Relaxed structures: P6422 TaSi2(0001) on R-3c GaF3(0001)

2 cells of TaSi2(0001) on 2 of GaF3(0001), with [11-20] along [11-20]; the film is strained by +1.3% and +1.3% in the plane and −0.3% along its normal. The learned potential PET-MAD placed the film on the substrate, for up to three pairs of terminations. DFT then relaxed up to 6 Å on each side of the interface, with the rest of the substrate held and the rest of the film rigid, and the same atoms of each slab alone.

The interface (54 F, 18 Ga, 24 Si and 12 Ta atoms), relaxed in r2SCAN+rVV10:
108
Lattice="-2.4146 4.1822 0 -7.2437 -4.1822 0 0 0 46.08" pbc="T T F"
F -2.35 1.768 6.752
F -6.231 1.09 6.961
F -6.627 -2.893 7.344
Ga -5.06 -2.871 8.143
Ga -2.309 1.433 8.416
F -3.035 -0.051 9.195
F -7.895 -0.137 9.305
F -3.34 2.666 9.31
F -5.657 -1.535 9.392
F -5.805 1.536 9.412
F -0.857 1.457 9.492
Ga -4.891 2.735 10.44
Ga -7.169 -1.378 10.491
F -1.539 -0.184 11.518
F -4.158 1.381 11.546
F -6.571 -2.794 11.582
F -8.748 -1.25 11.557
F -3.959 -1.239 11.571
F -6.358 -0.098 11.58
Ga -4.825 0.012 12.674
Ga -2.424 4.17 12.652
F -5.487 -1.394 13.755
F -8.122 0.128 13.755
F -3.293 0.128 13.755
F -5.708 1.266 13.755
F -0.879 1.266 13.755
F -3.072 2.788 13.755
Ga -4.829 -2.788 14.853
Ga -2.415 1.394 14.853
F -6.365 -2.66 15.952
F -3.95 -1.522 15.952
F -6.586 0 15.952
F -1.757 0 15.952
F -3.951 1.522 15.952
F -1.536 2.66 15.952
Ga -7.244 -1.394 17.051
Ga -2.415 -1.394 17.051
F -7.901 -2.788 18.15
F -5.708 -1.266 18.15
F -8.122 -0.128 18.15
F -3.293 -0.128 18.15
F -5.487 1.394 18.15
F -3.293 2.916 18.15
Ga -4.829 0 19.249
Ga 0 0 19.249
F -6.365 -2.916 20.348
F -4.172 -1.394 20.348
F -6.365 0.128 20.348
F -1.536 0.128 20.348
F -3.951 1.266 20.348
F -1.757 2.788 20.348
Ga -4.827 -2.787 21.443
Ga -2.417 1.395 21.438
F -8.127 -2.65 22.524
F -5.724 -1.531 22.526
F -7.896 -0.002 22.531
F -3.056 0.003 22.531
F -5.711 1.535 22.544
F -3.304 2.647 22.541
Ga -7.253 -1.397 23.627
Ga -2.412 -1.384 23.642
F -6.582 -2.807 24.694
F -8.827 -1.28 24.694
F -4 -1.214 24.653
F -6.374 -0.111 24.702
F -1.519 -0.08 24.7
F -4.18 1.418 24.775
Ga -9.644 0.001 25.834
Ga -4.862 -0.027 25.843
F -7.337 -1.35 26.707
F -2.525 -1.186 26.695
F -4.877 -2.492 26.784
Si -7.171 -3.913 28.343
Si -4.922 0.319 28.3
Si -7.284 1.341 28.407
Ta -7.311 -1.271 28.647
Ta -2.408 -1.213 28.618
Si -2.555 1.418 28.633
Ta -4.861 -1.24 30.562
Si -7.338 -2.677 30.748
Si -7.22 0.2 30.736
Si -2.376 0.215 30.747
Si -4.927 1.516 30.726
Ta -2.469 2.983 30.681
Ta -6.055 -3.309 32.919
Si -8.474 -1.975 32.888
Si -3.667 -1.969 32.864
Si -6.04 -0.463 32.866
Si -1.224 -0.45 32.907
Ta -3.655 0.893 32.907
Si -7.319 -3.972 35.066
Si -4.803 -2.645 35.067
Ta -7.266 -1.218 35.075
Ta -2.437 -1.218 35.075
Si -4.905 0.21 35.066
Si -2.389 1.537 35.067
Si -7.329 -2.646 37.227
Ta -4.852 -1.217 37.226
Si -7.209 0.21 37.228
Si -2.38 0.21 37.228
Si -4.914 1.536 37.227
Ta -2.438 2.965 37.226
Ta -6.06 -3.309 39.306
Ta -3.645 0.873 39.306
Si -8.418 -1.923 39.415
Si -3.589 -1.923 39.415
Si -6.124 -0.519 39.417
Si -1.294 -0.519 39.417

The strained slab of P6422 TaSi2(0001) alone (24 Si and 12 Ta atoms), relaxed in r2SCAN+rVV10:
36
Lattice="-2.4146 4.1822 0 -7.2437 -4.1822 0 0 0 24" pbc="T T F"
Si -5.206 -2.752 6.45
Si -0.097 0.124 6.458
Si -4.523 0.339 6.452
Si -2.387 1.645 6.458
Ta -7.333 -1.194 6.656
Ta -2.394 -1.218 6.657
Si -7.351 -2.651 8.721
Ta -4.865 -1.206 8.694
Si -7.184 0.249 8.704
Si -2.378 0.239 8.721
Si -4.96 1.522 8.705
Ta -2.45 2.976 8.765
Ta -6.07 -3.301 10.906
Si -8.47 -1.976 10.907
Si -3.659 -1.961 10.891
Si -6.07 -0.45 10.89
Si -1.259 -0.435 10.906
Ta -3.659 0.89 10.906
Si -7.331 -3.96 13.079
Si -4.815 -2.633 13.081
Ta -7.278 -1.205 13.089
Ta -2.449 -1.205 13.089
Si -4.917 0.222 13.079
Si -2.401 1.549 13.081
Si -7.341 -2.633 15.241
Ta -4.864 -1.204 15.24
Si -7.221 0.223 15.242
Si -2.392 0.223 15.242
Si -4.926 1.549 15.241
Ta -2.45 2.978 15.24
Ta -6.072 -3.297 17.319
Ta -3.657 0.885 17.319
Si -8.43 -1.911 17.428
Si -3.601 -1.911 17.428
Si -6.136 -0.507 17.431
Si -1.306 -0.507 17.431

The interface (54 F, 18 Ga, 24 Si and 12 Ta atoms), relaxed in r2SCAN+rVV10:
108
Lattice="-2.4146 4.1822 0 -7.2437 -4.1822 0 0 0 48" pbc="T T F"
F -2.761 1.756 7.34
Ga -2.942 1.624 9.042
F -4.866 1.696 9.501
F -6.285 -0.956 9.583
F -3.13 -0.043 9.789
F -1.159 1.669 9.781
F -3.103 3.182 10.046
Ga -7.276 -1.469 10.9
Ga -2.387 -1.306 10.938
F -6.594 -2.882 11.901
F -3.976 -1.255 11.932
F -8.738 -1.246 12.045
F -6.412 -0.147 12.041
F -4.171 1.428 12.007
F -1.612 -0.072 12.144
Ga -4.849 0.008 13.07
Ga -0.009 0.009 13.132
F -5.455 -1.404 14.179
F -8.13 0.139 14.203
F -3.324 0.142 14.194
F -5.721 1.26 14.192
F -0.863 1.294 14.214
F -3.064 2.785 14.201
Ga -4.829 -2.788 15.3
Ga -2.415 1.394 15.3
F -6.365 -2.66 16.399
F -3.95 -1.522 16.399
F -6.586 0 16.399
F -1.757 0 16.399
F -3.951 1.522 16.399
F -1.536 2.66 16.399
Ga -7.244 -1.394 17.498
Ga -2.415 -1.394 17.498
F -7.901 -2.788 18.597
F -5.708 -1.266 18.597
F -8.122 -0.128 18.597
F -3.293 -0.128 18.597
F -5.487 1.394 18.597
F -3.293 2.916 18.597
Ga -4.829 0 19.696
Ga 0 0 19.696
F -6.365 -2.916 20.795
F -4.172 -1.394 20.795
F -6.365 0.128 20.795
F -1.536 0.128 20.795
F -3.951 1.266 20.795
F -1.757 2.788 20.795
Ga -4.829 -2.788 21.893
Ga -2.415 1.394 21.893
F -8.095 -2.633 22.948
F -5.674 -1.462 22.963
F -7.877 0.014 22.98
F -3.072 -0.04 22.961
F -5.761 1.506 23.049
F -3.343 2.576 23.019
Ga -7.195 -1.379 24.046
Ga -2.471 -1.408 24.129
F -8.768 -1.217 25.037
F -1.526 -0.061 24.997
F -6.43 -2.773 25.065
F -3.979 -1.236 25.31
F -4.355 1.336 25.269
F -6.435 -0.203 25.371
Ga -7.201 -4.118 26.105
Ga -4.918 -0.038 26.452
F -0.894 1.447 26.91
F -3.237 2.804 26.93
F -8.377 0.043 27.553
F -3.419 -0.035 27.578
F -5.718 1.251 27.719
F -5.622 -1.379 27.753
Ga -2.192 1.883 28.199
Si -5.902 -1.292 29.565
Si -5.622 1.269 29.577
Ta -8.28 -0.144 29.832
Si -7.996 -2.85 29.944
Ta -3.314 -0.005 29.898
Si -3.539 2.754 29.923
Ta -4.593 -2.158 31.81
Si -6.939 -0.728 31.942
Si -7.018 -3.639 32.022
Si -2.128 -0.705 32.034
Si -4.659 0.597 31.957
Ta -2.165 2.011 32.014
Ta -6.989 -2.156 34.149
Si -4.638 -0.757 34.11
Si -6.938 0.61 34.11
Si -2.098 0.591 34.172
Ta -4.583 2.009 34.158
Si -2.232 3.445 34.172
Si -5.792 -1.405 36.319
Ta -8.204 -0.074 36.328
Ta -3.374 -0.074 36.328
Si -5.784 1.262 36.32
Si -0.955 1.262 36.32
Si -3.377 2.777 36.319
Si -7.054 -3.591 38.482
Ta -4.582 -2.164 38.479
Si -6.936 -0.733 38.481
Si -2.106 -0.733 38.481
Si -4.64 0.591 38.482
Ta -2.168 2.019 38.479
Ta -6.995 -2.164 40.559
Ta -4.581 2.018 40.559
Si -4.551 -0.714 40.671
Si -7.017 0.571 40.668
Si -2.188 0.571 40.668
Si -2.136 3.468 40.671
